Relaxed structures from a DFT study of SiF adsorbed on Si-terminated CoSi2(111)

They can include metastable forms and reference structures, such as a clean host or a free molecule. Learned potentials proposed many of the starting structures, and made any amorphous part.

A slab (Co36FSi73), relaxed in rev-vdW-DF2 with the first 54 atoms held:
110
Lattice="11.3475 0 0 -5.6737 9.8272 0 0 0 27.5" pbc="T T F"
Si 0 2.184 6
Si 3.783 2.184 6
Si 7.565 2.184 6
Si -1.891 5.46 6
Si 1.891 5.46 6
Si 5.674 5.46 6
Si -3.782 8.735 6
Si 0 8.735 6
Si 3.783 8.735 6
Co 1.891 1.092 6.772
Co 5.674 1.092 6.772
Co 9.456 1.092 6.772
Co 0 4.368 6.772
Co 3.783 4.368 6.772
Co 7.565 4.368 6.772
Co -1.891 7.643 6.772
Co 1.891 7.643 6.772
Co 5.674 7.643 6.772
Si 0 0 7.544
Si 3.783 0 7.544
Si 7.565 0 7.544
Si -1.891 3.276 7.544
Si 1.891 3.276 7.544
Si 5.674 3.276 7.544
Si -3.783 6.552 7.544
Si 0 6.552 7.544
Si 3.783 6.552 7.544
Si 1.891 1.092 9.088
Si 5.674 1.092 9.088
Si 9.456 1.092 9.088
Si 0 4.368 9.088
Si 3.783 4.368 9.088
Si 7.565 4.368 9.088
Si -1.891 7.643 9.088
Si 1.891 7.643 9.088
Si 5.674 7.643 9.088
Co 0 0 9.861
Co 3.783 0 9.861
Co 7.565 0 9.861
Co -1.891 3.276 9.861
Co 1.891 3.276 9.861
Co 5.674 3.276 9.861
Co -3.783 6.552 9.861
Co 0 6.552 9.861
Co 3.783 6.552 9.861
Si 0 2.184 10.633
Si 3.783 2.184 10.633
Si 7.565 2.184 10.633
Si -1.891 5.46 10.633
Si 1.891 5.46 10.633
Si 5.674 5.46 10.633
Si -3.782 8.735 10.633
Si 0 8.735 10.633
Si 3.783 8.735 10.633
Si -1.876 3.268 12.186
Si 1.894 3.273 12.198
Si 5.7 3.274 12.2
Si -3.765 6.54 12.188
Si 0.014 6.54 12.186
Si 3.796 6.537 12.176
Si -5.655 9.82 12.176
Si -1.878 9.803 12.2
Si 1.899 9.821 12.176
Co 3.796 2.175 12.922
Co -1.878 5.45 12.936
Co 3.793 8.728 12.887
Co -0.001 2.168 12.959
Co 7.591 2.168 12.956
Co 1.903 5.466 12.959
Co 5.684 5.468 12.957
Co -3.786 8.72 12.958
Co 0.025 8.719 12.956
Si 1.9 1.086 13.719
Si 5.682 1.085 13.717
Si 9.463 1.089 13.749
Si 0.004 4.364 13.717
Si 3.79 4.361 13.719
Si 7.576 4.364 13.714
Si -1.884 7.633 13.714
Si 1.896 7.636 13.749
Si 5.681 7.637 13.75
Si 3.782 8.734 15.059
Si 3.783 2.181 15.223
Si -0.023 2.173 15.27
Si 7.59 2.172 15.267
Si -1.889 5.456 15.257
Si 1.887 5.482 15.27
Si 5.677 5.484 15.269
Si -3.804 8.717 15.27
Si 0.021 8.716 15.268
Co 1.918 1.106 16.027
Co 5.645 1.106 16.026
Co 3.781 4.333 16.027
Co 0.001 4.365 16.021
Co 7.56 4.365 16.018
Co -1.894 7.646 16.018
Co 9.453 0.973 16.152
Co 1.992 7.702 16.151
Co 5.568 7.702 16.155
Si 1.885 3.277 16.693
Si 5.671 3.277 16.691
Si 9.451 3.269 16.709
Si 0.002 6.556 16.709
Si 7.554 6.556 16.708
Si -1.896 9.825 16.691
Si 0.128 0.079 16.756
Si 7.43 0.076 16.755
Si 3.776 6.397 16.756
Si 3.78 8.733 17.54
F 3.774 8.735 19.157

A slab (Co36FSi73), relaxed in rev-vdW-DF2 with the first 54 atoms held:
110
Lattice="11.3475 0 0 -5.6737 9.8272 0 0 0 27.5" pbc="T T F"
Si 0 2.184 6
Si 3.783 2.184 6
Si 7.565 2.184 6
Si -1.891 5.46 6
Si 1.891 5.46 6
Si 5.674 5.46 6
Si -3.782 8.735 6
Si 0 8.735 6
Si 3.783 8.735 6
Co 1.891 1.092 6.772
Co 5.674 1.092 6.772
Co 9.456 1.092 6.772
Co 0 4.368 6.772
Co 3.783 4.368 6.772
Co 7.565 4.368 6.772
Co -1.891 7.643 6.772
Co 1.891 7.643 6.772
Co 5.674 7.643 6.772
Si 0 0 7.544
Si 3.783 0 7.544
Si 7.565 0 7.544
Si -1.891 3.276 7.544
Si 1.891 3.276 7.544
Si 5.674 3.276 7.544
Si -3.783 6.552 7.544
Si 0 6.552 7.544
Si 3.783 6.552 7.544
Si 1.891 1.092 9.088
Si 5.674 1.092 9.088
Si 9.456 1.092 9.088
Si 0 4.368 9.088
Si 3.783 4.368 9.088
Si 7.565 4.368 9.088
Si -1.891 7.643 9.088
Si 1.891 7.643 9.088
Si 5.674 7.643 9.088
Co 0 0 9.861
Co 3.783 0 9.861
Co 7.565 0 9.861
Co -1.891 3.276 9.861
Co 1.891 3.276 9.861
Co 5.674 3.276 9.861
Co -3.783 6.552 9.861
Co 0 6.552 9.861
Co 3.783 6.552 9.861
Si 0 2.184 10.633
Si 3.783 2.184 10.633
Si 7.565 2.184 10.633
Si -1.891 5.46 10.633
Si 1.891 5.46 10.633
Si 5.674 5.46 10.633
Si -3.782 8.735 10.633
Si 0 8.735 10.633
Si 3.783 8.735 10.633
Si -1.863 3.256 12.193
Si 1.928 3.258 12.194
Si 5.695 3.257 12.194
Si -3.755 6.54 12.19
Si 0.029 6.537 12.189
Si 3.81 6.543 12.193
Si -5.647 9.813 12.176
Si -1.863 9.809 12.193
Si 1.916 9.812 12.177
Co 0.04 2.172 12.938
Co 3.808 2.162 12.947
Co 7.577 2.169 12.937
Co -1.867 5.446 12.94
Co 1.916 5.445 12.935
Co 5.7 5.447 12.933
Co -3.759 8.723 12.948
Co 0.025 8.72 12.949
Co 3.805 8.723 12.951
Si 1.91 1.074 13.732
Si 5.695 1.073 13.73
Si 9.477 1.084 13.675
Si 0.022 4.356 13.71
Si 3.803 4.355 13.71
Si 7.581 4.355 13.708
Si -1.872 7.631 13.708
Si 1.915 7.634 13.71
Si 5.689 7.635 13.706
Si -1.871 5.462 15.249
Si 1.916 5.451 15.246
Si 5.691 5.451 15.244
Si 0.033 2.175 15.252
Si 3.802 2.152 15.262
Si 7.57 2.176 15.252
Si -3.751 8.72 15.256
Si 0.007 8.718 15.256
Si 3.802 8.785 15.268
Co 9.473 1.185 15.989
Co 3.802 4.342 16.014
Co 0.03 4.364 16.018
Co 7.571 4.363 16.015
Co -1.874 7.635 16.02
Co 1.919 7.643 16.006
Co 5.68 7.643 16
Co 1.892 1.074 16.052
Co 5.709 1.072 16.051
Si 3.796 6.523 16.644
Si -1.878 3.335 16.661
Si 1.909 3.273 16.695
Si 5.683 3.273 16.699
Si 0.023 6.546 16.679
Si 7.567 6.546 16.68
Si -1.879 9.824 16.702
Si -5.631 9.786 16.795
Si 1.877 9.786 16.798
Si 9.472 0.453 18.143
F 9.468 1.446 19.422

A slab (Co36FSi73), relaxed in rev-vdW-DF2 with the first 54 atoms held:
110
Lattice="11.3475 0 0 -5.6737 9.8272 0 0 0 27.5" pbc="T T F"
Si 0 2.184 6
Si 3.783 2.184 6
Si 7.565 2.184 6
Si -1.891 5.46 6
Si 1.891 5.46 6
Si 5.674 5.46 6
Si -3.782 8.735 6
Si 0 8.735 6
Si 3.783 8.735 6
Co 1.891 1.092 6.772
Co 5.674 1.092 6.772
Co 9.456 1.092 6.772
Co 0 4.368 6.772
Co 3.783 4.368 6.772
Co 7.565 4.368 6.772
Co -1.891 7.643 6.772
Co 1.891 7.643 6.772
Co 5.674 7.643 6.772
Si 0 0 7.544
Si 3.783 0 7.544
Si 7.565 0 7.544
Si -1.891 3.276 7.544
Si 1.891 3.276 7.544
Si 5.674 3.276 7.544
Si -3.783 6.552 7.544
Si 0 6.552 7.544
Si 3.783 6.552 7.544
Si 1.891 1.092 9.088
Si 5.674 1.092 9.088
Si 9.456 1.092 9.088
Si 0 4.368 9.088
Si 3.783 4.368 9.088
Si 7.565 4.368 9.088
Si -1.891 7.643 9.088
Si 1.891 7.643 9.088
Si 5.674 7.643 9.088
Co 0 0 9.861
Co 3.783 0 9.861
Co 7.565 0 9.861
Co -1.891 3.276 9.861
Co 1.891 3.276 9.861
Co 5.674 3.276 9.861
Co -3.783 6.552 9.861
Co 0 6.552 9.861
Co 3.783 6.552 9.861
Si 0 2.184 10.633
Si 3.783 2.184 10.633
Si 7.565 2.184 10.633
Si -1.891 5.46 10.633
Si 1.891 5.46 10.633
Si 5.674 5.46 10.633
Si -3.782 8.735 10.633
Si 0 8.735 10.633
Si 3.783 8.735 10.633
Si -1.865 3.253 12.194
Si 1.925 3.257 12.189
Si 5.703 3.259 12.192
Si -3.754 6.534 12.178
Si 0.027 6.536 12.192
Si 3.816 6.531 12.189
Si -5.635 9.805 12.193
Si -1.862 9.811 12.178
Si 1.924 9.816 12.194
Co 0.031 2.167 12.933
Co 7.588 2.171 12.946
Co -1.871 5.432 12.936
Co 1.919 5.444 12.939
Co 0.034 8.731 12.936
Co 3.812 8.717 12.933
Co 3.811 2.17 12.95
Co 5.7 5.442 12.95
Co -3.753 8.718 12.954
Si 1.915 1.074 13.71
Si 5.691 1.081 13.732
Si 9.479 1.079 13.71
Si 0.02 4.352 13.708
Si 3.803 4.356 13.713
Si 7.584 4.358 13.732
Si -1.865 7.628 13.677
Si 1.915 7.634 13.708
Si 5.701 7.632 13.71
Si 0.027 2.165 15.246
Si 1.925 5.44 15.247
Si 3.812 8.722 15.246
Si 3.807 2.184 15.258
Si 7.571 2.18 15.261
Si -1.873 5.434 15.251
Si 5.686 5.438 15.258
Si -3.709 8.693 15.271
Si 0.031 8.733 15.251
Co 1.918 1.066 16.006
Co 9.467 1.085 16.013
Co 0.02 4.341 16.013
Co 3.804 4.355 16.027
Co -1.784 7.582 15.992
Co 1.925 7.639 16.013
Co 5.71 7.633 16.006
Co 5.68 1.07 16.052
Co 7.587 4.373 16.052
Si -0.001 0 16.653
Si -1.872 3.259 16.694
Si 1.904 3.257 16.684
Si 5.694 3.264 16.703
Si 0.076 6.507 16.659
Si 3.805 6.55 16.684
Si 1.916 9.819 16.694
Si 3.789 0.032 16.8
Si 7.541 6.529 16.8
Si -2.423 7.95 18.148
F -1.555 7.449 19.422
